Relaxed crystal structures

KBF4 (Cmcm), relaxed in r2SCAN+rVV10:
{"group": "Cmcm", "cell": {"a": 7.307, "b": 6.635, "c": 7.455}, "sites": [["K", "4c", 0, 0.6601, 0.25], ["B", "4c", 0, 0.1572, 0.25], ["F", "8f", 0, 0.2809, 0.0975], ["F", "8g", 0.1559, 0.0342, 0.25]]}

KNaSiF6 (F-43m), relaxed in r2SCAN+rVV10:
{"group": "F-43m", "cell": {"a": 7.871}, "sites": [["K", "4c", 0.25, 0.25, 0.25], ["Na", "4b", 0.5, 0.5, 0.5], ["Si", "4a", 0, 0, 0], ["F", "24f", 0.2153, 0, 0]]}

KBF4 (I41/amd), relaxed in r2SCAN+rVV10:
{"group": "I4_1/amd", "origin": 2, "cell": {"a": 7.252, "c": 6.581}, "sites": [["K", "4a", 0, 0.75, 0.125], ["B", "4b", 0, 0.25, 0.375], ["F", "16h", 0, 0.093, 0.2506]]}

KLiBeF4 (R3), relaxed in r2SCAN+rVV10:
{"group": "R3", "cell": {"a": 5.053, "c": 13.294}, "sites": [["K", "3a", 0, 0, 0.782], ["Li", "3a", 0, 0, 0.264], ["Be", "3a", 0, 0, 0.0106], ["F", "3a", 0, 0, 0.1267], ["F", "9b", 0.2764, 0.2969, 0.9715]]}

KLiBeF4 (R3), relaxed in r2SCAN+rVV10:
{"group": "R3", "cell": {"a": 4.998, "c": 13.26}, "sites": [["K", "3a", 0, 0, 0.478], ["Li", "3a", 0, 0, 0.2486], ["Be", "3a", 0, 0, -0.0032], ["F", "3a", 0, 0, 0.1141], ["F", "9b", 0.2805, 0.304, 0.9599]]}

KLiBeF4 (I-4), relaxed in r2SCAN+rVV10:
{"group": "I-4", "cell": {"a": 5.271, "c": 7.371}, "sites": [["K", "2d", 0, 0.5, 0.75], ["Li", "2c", 0, 0.5, 0.25], ["Be", "2a", 0, 0, 0], ["F", "8g", 0.095, 0.2244, 0.1161]]}

KNaSiF6 (P312), relaxed in r2SCAN+rVV10:
{"group": "P312", "cell": {"a": 5.425, "c": 5.185}, "sites": [["K", "1a", 0, 0, 0], ["Na", "1d", "1/3", "2/3", 0.5], ["Si", "1f", "2/3", "1/3", 0.5], ["F", "6l", 0.4134, 0.0745, 0.312]]}

KLiSiF6 (P312), relaxed in r2SCAN+rVV10:
{"group": "P312", "cell": {"a": 4.96, "c": 5.59}, "sites": [["K", "1a", 0, 0, 0], ["Li", "1d", "1/3", "2/3", 0.5], ["Si", "1f", "2/3", "1/3", 0.5], ["F", "6l", 0.3958, 0.0454, 0.3257]]}

KLiSiF6 (P-31c), relaxed in r2SCAN+rVV10:
{"group": "P-31c", "cell": {"a": 4.962, "c": 11.179}, "sites": [["K", "2b", 0, 0, 0], ["Li", "2c", "1/3", "2/3", 0.25], ["Si", "2d", "2/3", "1/3", 0.25], ["F", "12i", 0.3959, 0.0455, 0.1628]]}

KLiSiF6 (F-43m), relaxed in r2SCAN+rVV10:
{"group": "F-43m", "cell": {"a": 7.55}, "sites": [["K", "4c", 0.25, 0.25, 0.25], ["Li", "4b", 0.5, 0.5, 0.5], ["Si", "4a", 0, 0, 0], ["F", "24f", 0.225, 0, 0]]}
